Relaxed structures from a DFT study of CO adsorbed on Sc/Si-terminated ScSi(010) (axes c < a < b)

They can include metastable forms and reference structures, such as a clean host or a free molecule. Learned potentials proposed many of the starting structures, and made any amorphous part.

A slab (COSc32Si32), relaxed in rev-vdW-DF2 with the first 32 atoms held:
66
Lattice="10.8048 0 0 -0.896 10.7675 0 0 0 22.5" pbc="T T F"
Sc 0.619 0.673 6
Sc 6.022 0.673 6
Sc 3.096 3.365 6
Sc 8.499 3.365 6
Sc 0.171 6.057 6
Sc 5.574 6.057 6
Sc 2.648 8.749 6
Sc 8.051 8.749 6
Si 3.321 0.673 6.562
Si 8.723 0.673 6.562
Si 0.395 3.365 6.562
Si 5.798 3.365 6.562
Si 2.873 6.057 6.562
Si 8.275 6.057 6.562
Si -0.053 8.749 6.562
Si 5.35 8.749 6.562
Si 4.559 2.019 8.182
Si 9.961 2.019 8.182
Si 1.634 4.711 8.182
Si 7.036 4.711 8.182
Si 4.111 7.403 8.182
Si 9.514 7.403 8.182
Si 1.186 10.095 8.182
Si 6.588 10.095 8.182
Sc 1.858 2.019 8.744
Sc 7.26 2.019 8.744
Sc 4.335 4.711 8.744
Sc 9.738 4.711 8.744
Sc 1.41 7.403 8.744
Sc 6.812 7.403 8.744
Sc 3.887 10.095 8.744
Sc 9.289 10.095 8.744
Sc 9.965 2.071 10.947
Sc 4.059 7.394 10.947
Sc 9.533 7.385 10.909
Sc 6.561 10.119 10.896
Sc 4.58 2 10.962
Sc 1.617 4.727 10.958
Sc 7.035 4.663 10.956
Sc 1.233 10.1 10.956
Si 6.729 7.321 11.383
Si 9.364 10.184 11.383
Si 1.869 2.026 11.5
Si 4.329 4.699 11.5
Si 7.286 2.007 11.565
Si 9.712 4.725 11.56
Si 1.394 7.427 11.56
Si 3.901 10.07 11.565
Si 8.025 8.771 12.606
Si 0.632 0.671 13.16
Si 6.041 0.656 13.206
Si 3.102 3.36 13.178
Si 8.502 3.375 13.235
Si 5.577 6.045 13.161
Si 0.172 6.057 13.156
Si 2.638 8.745 13.235
Sc 3.317 0.676 13.617
Sc 0.41 3.355 13.61
Sc 5.794 3.368 13.617
Sc 2.884 6.043 13.61
Sc 8.758 0.438 13.686
Sc 5.583 8.734 13.682
Sc 8.276 6.395 13.774
Sc -0.39 8.72 13.774
C 7.952 8.847 14.479
O 8.905 7.962 15.093

A slab (COSc32Si32), relaxed in rev-vdW-DF2 with the first 32 atoms held:
66
Lattice="10.8048 0 0 -0.896 10.7675 0 0 0 22.5" pbc="T T F"
Sc 0.619 0.673 6
Sc 6.022 0.673 6
Sc 3.096 3.365 6
Sc 8.499 3.365 6
Sc 0.171 6.057 6
Sc 5.574 6.057 6
Sc 2.648 8.749 6
Sc 8.051 8.749 6
Si 3.321 0.673 6.562
Si 8.723 0.673 6.562
Si 0.395 3.365 6.562
Si 5.798 3.365 6.562
Si 2.873 6.057 6.562
Si 8.275 6.057 6.562
Si -0.053 8.749 6.562
Si 5.35 8.749 6.562
Si 4.559 2.019 8.182
Si 9.961 2.019 8.182
Si 1.634 4.711 8.182
Si 7.036 4.711 8.182
Si 4.111 7.403 8.182
Si 9.514 7.403 8.182
Si 1.186 10.095 8.182
Si 6.588 10.095 8.182
Sc 1.858 2.019 8.744
Sc 7.26 2.019 8.744
Sc 4.335 4.711 8.744
Sc 9.738 4.711 8.744
Sc 1.41 7.403 8.744
Sc 6.812 7.403 8.744
Sc 3.887 10.095 8.744
Sc 9.289 10.095 8.744
Sc 4.543 2.014 10.935
Sc 9.951 2.021 10.947
Sc 1.631 4.722 10.947
Sc 7.044 4.704 10.948
Sc 4.124 7.405 10.937
Sc 9.521 7.396 10.948
Sc 1.189 10.111 10.935
Sc 6.587 10.082 10.937
Si 1.847 2.03 11.512
Si 7.246 2.003 11.468
Si 4.337 4.711 11.501
Si 9.739 4.71 11.481
Si 1.425 7.418 11.468
Si 6.824 7.392 11.521
Si 3.887 10.095 11.491
Si 9.289 10.093 11.501
Si 6.019 0.671 13.147
Si 8.469 3.321 13.126
Si 0.212 6.091 13.126
Si 2.65 8.752 13.147
Si 0.612 0.687 13.156
Si 3.082 3.371 13.156
Si 5.582 6.052 13.166
Si 8.056 8.741 13.166
Sc 3.329 0.666 13.577
Sc 8.713 0.672 13.584
Sc 5.792 3.353 13.573
Sc 2.873 6.067 13.584
Sc -0.041 8.756 13.573
Sc 5.339 8.759 13.579
Sc 0.306 3.447 13.691
Sc 8.352 5.986 13.716
C 9.845 4.613 14.995
O 9.069 5.327 15.649

A slab (COSc32Si32), relaxed in rev-vdW-DF2 with the first 32 atoms held:
66
Lattice="10.8048 0 0 -0.896 10.7675 0 0 0 22.5" pbc="T T F"
Sc 0.619 0.673 6
Sc 6.022 0.673 6
Sc 3.096 3.365 6
Sc 8.499 3.365 6
Sc 0.171 6.057 6
Sc 5.574 6.057 6
Sc 2.648 8.749 6
Sc 8.051 8.749 6
Si 3.321 0.673 6.562
Si 8.723 0.673 6.562
Si 0.395 3.365 6.562
Si 5.798 3.365 6.562
Si 2.873 6.057 6.562
Si 8.275 6.057 6.562
Si -0.053 8.749 6.562
Si 5.35 8.749 6.562
Si 4.559 2.019 8.182
Si 9.961 2.019 8.182
Si 1.634 4.711 8.182
Si 7.036 4.711 8.182
Si 4.111 7.403 8.182
Si 9.514 7.403 8.182
Si 1.186 10.095 8.182
Si 6.588 10.095 8.182
Sc 1.858 2.019 8.744
Sc 7.26 2.019 8.744
Sc 4.335 4.711 8.744
Sc 9.738 4.711 8.744
Sc 1.41 7.403 8.744
Sc 6.812 7.403 8.744
Sc 3.887 10.095 8.744
Sc 9.289 10.095 8.744
Sc 4.566 2.01 10.928
Sc 9.959 2.017 10.945
Sc 1.63 4.706 10.922
Sc 7.035 4.709 10.941
Sc 4.11 7.401 10.942
Sc 9.504 7.408 10.928
Sc 1.185 10.092 10.941
Sc 6.588 10.094 10.939
Si 1.854 2.02 11.5
Si 7.268 2.02 11.5
Si 4.325 4.707 11.503
Si 9.74 4.707 11.5
Si 1.407 7.392 11.503
Si 6.801 7.399 11.498
Si 3.885 10.082 11.498
Si 9.29 10.102 11.5
Si 3.128 3.329 13.115
Si 0.133 6.085 13.116
Si 0.621 0.683 13.162
Si 6.027 0.665 13.156
Si 8.509 3.368 13.162
Si 5.563 6.053 13.158
Si 2.646 8.737 13.159
Si 8.043 8.753 13.156
Sc 3.329 0.661 13.578
Sc 8.725 0.675 13.588
Sc 5.802 3.357 13.582
Sc 8.263 6.064 13.578
Sc 5.344 8.742 13.587
Sc -0.061 8.752 13.581
Sc 0.453 3.427 13.714
Sc 2.799 5.975 13.683
C 1.729 4.801 15.182
O 1.019 4.029 15.798

A slab (COSc32Si32), relaxed in rev-vdW-DF2 with the first 32 atoms held:
66
Lattice="10.8048 0 0 -0.896 10.7675 0 0 0 22.5" pbc="T T F"
Sc 0.619 0.673 6
Sc 6.022 0.673 6
Sc 3.096 3.365 6
Sc 8.499 3.365 6
Sc 0.171 6.057 6
Sc 5.574 6.057 6
Sc 2.648 8.749 6
Sc 8.051 8.749 6
Si 3.321 0.673 6.562
Si 8.723 0.673 6.562
Si 0.395 3.365 6.562
Si 5.798 3.365 6.562
Si 2.873 6.057 6.562
Si 8.275 6.057 6.562
Si -0.053 8.749 6.562
Si 5.35 8.749 6.562
Si 4.559 2.019 8.182
Si 9.961 2.019 8.182
Si 1.634 4.711 8.182
Si 7.036 4.711 8.182
Si 4.111 7.403 8.182
Si 9.514 7.403 8.182
Si 1.186 10.095 8.182
Si 6.588 10.095 8.182
Sc 1.858 2.019 8.744
Sc 7.26 2.019 8.744
Sc 4.335 4.711 8.744
Sc 9.738 4.711 8.744
Sc 1.41 7.403 8.744
Sc 6.812 7.403 8.744
Sc 3.887 10.095 8.744
Sc 9.289 10.095 8.744
Sc 4.559 1.95 10.946
Sc 7.066 4.672 10.879
Sc 4.079 7.415 10.878
Sc 6.599 10.15 10.95
Sc 9.938 2.061 10.96
Sc 1.571 4.71 10.957
Sc 9.559 7.419 10.951
Sc 1.228 10.073 10.96
Si 4.25 4.618 11.388
Si 6.861 7.483 11.44
Si 1.845 2.011 11.492
Si 9.311 10.125 11.476
Si 7.239 2.034 11.561
Si 9.71 4.751 11.574
Si 1.428 7.38 11.571
Si 3.927 10.069 11.56
Si 5.578 5.986 12.639
Si 3.07 3.346 13.139
Si 8.105 8.821 13.105
Si 6.032 0.644 13.232
Si 0.624 0.68 13.167
Si 8.459 3.42 13.223
Si 2.708 8.713 13.194
Si 0.161 6.065 13.25
Sc 3.32 0.67 13.601
Sc 8.733 0.696 13.608
Sc 0.391 3.363 13.613
Sc 5.736 3.507 13.635
Sc -0.036 8.766 13.603
Sc 3.185 6.042 13.749
Sc 7.999 6.167 13.779
Sc 5.441 8.392 13.803
C 5.287 6.162 14.542
O 6.421 6.841 15.067

A slab (COSc32Si32), relaxed in rev-vdW-DF2 with the first 32 atoms held:
66
Lattice="10.8048 0 0 -0.896 10.7675 0 0 0 22.5" pbc="T T F"
Sc 0.619 0.673 6
Sc 6.022 0.673 6
Sc 3.096 3.365 6
Sc 8.499 3.365 6
Sc 0.171 6.057 6
Sc 5.574 6.057 6
Sc 2.648 8.749 6
Sc 8.051 8.749 6
Si 3.321 0.673 6.562
Si 8.723 0.673 6.562
Si 0.395 3.365 6.562
Si 5.798 3.365 6.562
Si 2.873 6.057 6.562
Si 8.275 6.057 6.562
Si -0.053 8.749 6.562
Si 5.35 8.749 6.562
Si 4.559 2.019 8.182
Si 9.961 2.019 8.182
Si 1.634 4.711 8.182
Si 7.036 4.711 8.182
Si 4.111 7.403 8.182
Si 9.514 7.403 8.182
Si 1.186 10.095 8.182
Si 6.588 10.095 8.182
Sc 1.858 2.019 8.744
Sc 7.26 2.019 8.744
Sc 4.335 4.711 8.744
Sc 9.738 4.711 8.744
Sc 1.41 7.403 8.744
Sc 6.812 7.403 8.744
Sc 3.887 10.095 8.744
Sc 9.289 10.095 8.744
Sc 7.067 4.669 10.871
Sc 4.067 7.43 10.871
Sc 4.559 1.952 10.954
Sc 9.934 2.058 10.961
Sc 1.567 4.706 10.954
Sc 9.566 7.415 10.951
Sc 1.227 10.071 10.961
Sc 6.596 10.148 10.951
Si 4.245 4.612 11.392
Si 6.882 7.478 11.432
Si 1.845 2.005 11.493
Si 9.311 10.118 11.478
Si 7.234 2.032 11.573
Si 9.711 4.746 11.572
Si 1.425 7.377 11.573
Si 3.924 10.07 11.572
Si 5.549 6.03 12.599
Si 3.075 3.342 13.14
Si 8.105 8.807 13.105
Si 6.029 0.65 13.245
Si 0.622 0.676 13.167
Si 8.454 3.42 13.209
Si 0.148 6.062 13.245
Si 2.706 8.709 13.21
Sc 3.317 0.67 13.609
Sc 8.732 0.687 13.61
Sc 0.392 3.362 13.609
Sc -0.04 8.759 13.61
Sc 5.739 3.619 13.692
Sc 3.129 6.019 13.691
Sc 7.884 6.127 13.823
Sc 5.452 8.365 13.822
C 5.472 5.943 14.503
O 6.377 6.931 15.086
